Relaxed surfaces of LaSb2Cu (P4/nmm)

Miller indices refer to the conventional cell with roughly a = 4.4 Å, c = 10.3 Å. A slab's termination, or an adsorbate's site, needn't be the most stable one. Unless it was free, the lattice is the bulk crystal's, which may come from another functional.

A (101) slab (6 Cu, 6 La and 12 Sb atoms), relaxed in r2SCAN:
24
Lattice="4.3727 0 0 0 11.3885 0 0 0 26.8955" pbc="T T F"
Sb 3.28 2.732 7.859
Sb 3.28 9.124 8.309
Cu 1.093 3.432 8.934
La 1.093 0.448 9.335
La 3.28 5.897 9.465
Sb 1.093 8.535 10.142
Cu 3.28 2.841 10.534
Sb 1.093 4.382 11.282
Sb 3.28 0.567 11.805
Cu 1.093 1.968 12.409
Sb 3.28 7.5 12.51
La 1.093 10.027 13.279
La 3.28 4.355 13.617
Sb 1.093 6.882 14.385
Cu 3.28 1.026 14.486
Sb 1.093 2.427 15.09
Sb 3.28 10 15.613
Cu 1.093 0.153 16.362
Sb 3.28 5.847 16.754
La 1.093 8.485 17.431
La 3.28 2.545 17.56
Cu 3.28 10.95 17.962
Sb 1.093 5.258 18.586
Sb 1.093 0.262 19.036

A (101) slab with O added as an adsorbate (12 Cu, 12 La, 1 O and 24 Sb atoms), relaxed in r2SCAN with the first 26 atoms held:
49
Lattice="8.7455 0 0 0 11.3885 0 0 0 26.8955" pbc="T T F"
Sb 3.28 2.732 6.609
Sb 7.652 2.732 6.609
Sb 3.28 9.124 7.059
Sb 7.652 9.124 7.059
Cu 1.093 3.432 7.684
Cu 5.466 3.432 7.684
La 1.093 0.448 8.085
La 5.466 0.448 8.085
La 3.28 5.897 8.215
La 7.652 5.897 8.215
Sb 1.093 8.535 8.892
Sb 5.466 8.535 8.892
Cu 3.28 2.841 9.284
Cu 7.652 2.841 9.284
Sb 1.093 4.382 10.032
Sb 5.466 4.382 10.032
Sb 3.28 0.567 10.555
Sb 7.652 0.567 10.555
Cu 1.093 1.968 11.159
Cu 5.466 1.968 11.159
Sb 3.28 7.5 11.26
Sb 7.652 7.5 11.26
La 1.093 10.027 12.029
La 5.466 10.027 12.029
La 3.28 4.355 12.367
La 7.652 4.355 12.367
Cu 7.652 1.108 13.122
Sb 1.085 6.901 13.147
Sb 5.474 6.901 13.147
Cu 3.28 0.913 13.29
Sb 1.122 2.391 13.795
Sb 5.438 2.391 13.795
Sb 3.28 9.896 14.438
Sb 7.652 10.272 14.47
Cu 1.232 0.088 15.11
Cu 5.327 0.088 15.11
Sb 7.652 5.621 15.468
Sb 3.28 5.809 15.536
La 7.652 2.315 16.253
La 3.28 2.531 16.281
La 0.829 8.415 16.442
La 5.731 8.415 16.442
Cu 3.28 10.84 16.769
Cu 7.653 10.729 17.193
Sb 1.08 5.096 17.307
Sb 5.48 5.096 17.308
O 7.652 8.71 17.419
Sb 1.159 0.371 17.763
Sb 5.4 0.37 17.763

A (101) slab (12 Cu, 12 La and 24 Sb atoms), relaxed in r2SCAN with the first 26 atoms held:
48
Lattice="8.7455 0 0 0 11.3885 0 0 0 26.8955" pbc="T T F"
Sb 3.28 2.732 6.609
Sb 7.652 2.732 6.609
Sb 3.28 9.124 7.059
Sb 7.652 9.124 7.059
Cu 1.093 3.432 7.684
Cu 5.466 3.432 7.684
La 1.093 0.448 8.085
La 5.466 0.448 8.085
La 3.28 5.897 8.215
La 7.652 5.897 8.215
Sb 1.093 8.535 8.892
Sb 5.466 8.535 8.892
Cu 3.28 2.841 9.284
Cu 7.652 2.841 9.284
Sb 1.093 4.382 10.032
Sb 5.466 4.382 10.032
Sb 3.28 0.567 10.555
Sb 7.652 0.567 10.555
Cu 1.093 1.968 11.159
Cu 5.466 1.968 11.159
Sb 3.28 7.5 11.26
Sb 7.652 7.5 11.26
La 1.093 10.027 12.029
La 5.466 10.027 12.029
La 3.28 4.355 12.367
La 7.652 4.355 12.367
Sb 1.096 6.897 13.133
Sb 5.463 6.897 13.133
Cu 3.28 1.03 13.224
Cu 7.652 1.03 13.225
Sb 1.093 2.432 13.837
Sb 5.466 2.432 13.837
Sb 3.28 10.019 14.372
Sb 7.652 10.01 14.367
Cu 1.093 0.162 15.119
Cu 5.467 0.162 15.119
Sb 3.28 5.85 15.502
Sb 7.652 5.852 15.501
La 1.094 8.495 16.185
La 5.465 8.495 16.185
La 3.28 2.545 16.304
La 7.652 2.555 16.304
Cu 3.28 10.948 16.729
Cu 7.653 10.964 16.708
Sb 1.089 5.268 17.33
Sb 5.471 5.268 17.331
Sb 1.091 0.266 17.794
Sb 5.469 0.265 17.794

A (101) slab with O2H added as an adsorbate (12 Cu, 1 H, 12 La, 2 O and 24 Sb atoms), relaxed in r2SCAN with the first 26 atoms held:
51
Lattice="8.7455 0 0 0 11.3885 0 0 0 26.8955" pbc="T T F"
Sb 3.28 2.732 6.609
Sb 7.652 2.732 6.609
Sb 3.28 9.124 7.059
Sb 7.652 9.124 7.059
Cu 1.093 3.432 7.684
Cu 5.466 3.432 7.684
La 1.093 0.448 8.085
La 5.466 0.448 8.085
La 3.28 5.897 8.215
La 7.652 5.897 8.215
Sb 1.093 8.535 8.892
Sb 5.466 8.535 8.892
Cu 3.28 2.841 9.284
Cu 7.652 2.841 9.284
Sb 1.093 4.382 10.032
Sb 5.466 4.382 10.032
Sb 3.28 0.567 10.555
Sb 7.652 0.567 10.555
Cu 1.093 1.968 11.159
Cu 5.466 1.968 11.159
Sb 3.28 7.5 11.26
Sb 7.652 7.5 11.26
La 1.093 10.027 12.029
La 5.466 10.027 12.029
La 3.28 4.355 12.367
La 7.652 4.355 12.367
Sb 1.095 6.898 13.134
Sb 5.469 6.894 13.137
Cu 3.283 0.984 13.245
Cu 7.648 1.07 13.172
Sb 1.102 2.403 13.814
Sb 5.455 2.41 13.812
Sb 3.273 9.998 14.434
Sb 7.649 10.107 14.377
Cu 5.439 0.124 15.142
Cu 1.107 0.115 15.167
Sb 7.662 5.757 15.45
Sb 3.299 5.859 15.515
La 7.648 2.482 16.286
La 3.277 2.569 16.277
La 0.956 8.446 16.349
La 5.578 8.461 16.295
Cu 3.268 10.92 16.776
Cu 7.655 10.969 16.829
Sb 1.092 5.176 17.287
Sb 5.501 5.216 17.306
O 7.682 8.894 17.464
Sb 1.138 0.428 17.821
Sb 5.411 0.397 17.795
O 8.42 8.528 18.684
H 8.605 9.421 19.045

A (101) slab with O2H added as an adsorbate (12 Cu, 1 H, 12 La, 2 O and 24 Sb atoms), relaxed in r2SCAN with the first 26 atoms held:
51
Lattice="8.7455 0 0 0 11.3885 0 0 0 26.8955" pbc="T T F"
Sb 3.28 2.732 6.609
Sb 7.652 2.732 6.609
Sb 3.28 9.124 7.059
Sb 7.652 9.124 7.059
Cu 1.093 3.432 7.684
Cu 5.466 3.432 7.684
La 1.093 0.448 8.085
La 5.466 0.448 8.085
La 3.28 5.897 8.215
La 7.652 5.897 8.215
Sb 1.093 8.535 8.892
Sb 5.466 8.535 8.892
Cu 3.28 2.841 9.284
Cu 7.652 2.841 9.284
Sb 1.093 4.382 10.032
Sb 5.466 4.382 10.032
Sb 3.28 0.567 10.555
Sb 7.652 0.567 10.555
Cu 1.093 1.968 11.159
Cu 5.466 1.968 11.159
Sb 3.28 7.5 11.26
Sb 7.652 7.5 11.26
La 1.093 10.027 12.029
La 5.466 10.027 12.029
La 3.28 4.355 12.367
La 7.652 4.355 12.367
Sb 1.092 6.905 13.136
Sb 5.46 6.891 13.138
Cu 3.287 1.021 13.22
Cu 7.635 0.992 13.245
Sb 1.09 2.396 13.808
Sb 5.465 2.418 13.812
Sb 3.279 10.009 14.367
Sb 7.668 10.005 14.436
Cu 1.112 0.105 15.148
Cu 5.474 0.125 15.102
Sb 3.273 5.813 15.467
Sb 7.639 5.865 15.492
La 3.279 2.58 16.278
La 7.661 2.564 16.269
La 5.399 8.475 16.287
La 1.297 8.44 16.527
Cu 3.298 11.122 16.656
Cu 7.707 10.945 16.762
Sb 1.062 5.153 17.27
Sb 5.453 5.228 17.298
Sb 5.519 0.338 17.777
Sb 1.102 0.429 17.807
O 3.5 8.87 18.001
O 2.489 7.825 18.342
H 3.392 9.556 18.683
